Relaxed crystal structures

K4CdP2 (R-3m), relaxed in HSE06:
{"group": "R-3m", "cell": {"a": 5.705, "c": 27.176}, "sites": [["K", "6c", 0, 0, 0.2076], ["K", "6c", 0, 0, 0.395], ["Cd", "3a", 0, 0, 0], ["P", "6c", 0, 0, 0.0883]]}

Na4HgP2 (R-3m), relaxed in HSE06:
{"group": "R-3m", "cell": {"a": 5.002, "c": 25.582}, "sites": [["Na", "6c", 0, 0, 0.2066], ["Na", "6c", 0, 0, 0.4056], ["Hg", "3a", 0, 0, 0], ["P", "6c", 0, 0, 0.0934]]}

Ca4P2Te (R-3m), relaxed in HSE06:
{"group": "R-3m", "cell": {"a": 4.602, "c": 32.634}, "sites": [["Ca", "6c", 0, 0, 0.1324], ["Ca", "6c", 0, 0, 0.3882], ["Te", "3a", 0, 0, 0], ["P", "6c", 0, 0, 0.2263]]}

PtSi4P2 (C2/m), relaxed in HSE06:
{"group": "C2/m", "cell": {"a": 6.685, "b": 7.317, "c": 5.595, "beta": 117.77}, "sites": [["Pt", "2a", 0, 0, 0], ["P", "4i", 0.4229, 0, 0.1407], ["Si", "8j", 0.065, 0.2221, 0.3426]]}

PtSi4P2 (Cm), relaxed in HSE06:
{"group": "Cm", "cell": {"a": 6.701, "b": 7.275, "c": 5.586, "beta": 118.34}, "sites": [["Pt", "2a", 0, 0, 0], ["Si", "2a", 0.41, 0, 0.1382], ["Si", "2a", 0.5861, 0, 0.8596], ["P", "4b", 0.063, 0.228, 0.3511], ["Si", "4b", 0.9287, 0.2208, 0.6513]]}

Sr4P2Te (R-3m), relaxed in HSE06:
{"group": "R-3m", "cell": {"a": 4.856, "c": 34.679}, "sites": [["Sr", "6c", 0, 0, 0.1322], ["Sr", "6c", 0, 0, 0.3871], ["Te", "3a", 0, 0, 0], ["P", "6c", 0, 0, 0.2269]]}

Mg4P2Te (R3m), relaxed in HSE06:
{"group": "R3m", "cell": {"a": 4.219, "c": 31.686}, "sites": [["Te", "3a", 0, 0, 0], ["Mg", "3a", 0, 0, 0.7094], ["Mg", "3a", 0, 0, 0.1183], ["Mg", "3a", 0, 0, 0.5133], ["Mg", "3a", 0, 0, 0.9153], ["P", "3a", 0, 0, 0.4336], ["P", "3a", 0, 0, 0.2104]]}

Ca4PtP2 (R-3m), relaxed in HSE06:
{"group": "R-3m", "cell": {"a": 4.903, "c": 24.748}, "sites": [["Ca", "6c", 0, 0, 0.1209], ["Ca", "6c", 0, 0, 0.3714], ["Pt", "3a", 0, 0, 0], ["P", "6c", 0, 0, 0.2401]]}

Ca4P2Te (C2/m), relaxed in HSE06:
{"group": "C2/m", "cell": {"a": 15.016, "b": 4.334, "c": 7.454, "beta": 104.3}, "sites": [["Te", "2a", 0, 0, 0], ["Ca", "4i", 0.1692, 0, 0.3476], ["Ca", "4i", 0.6439, 0, 0.8998], ["P", "4i", 0.2282, 0, 0.7398]]}
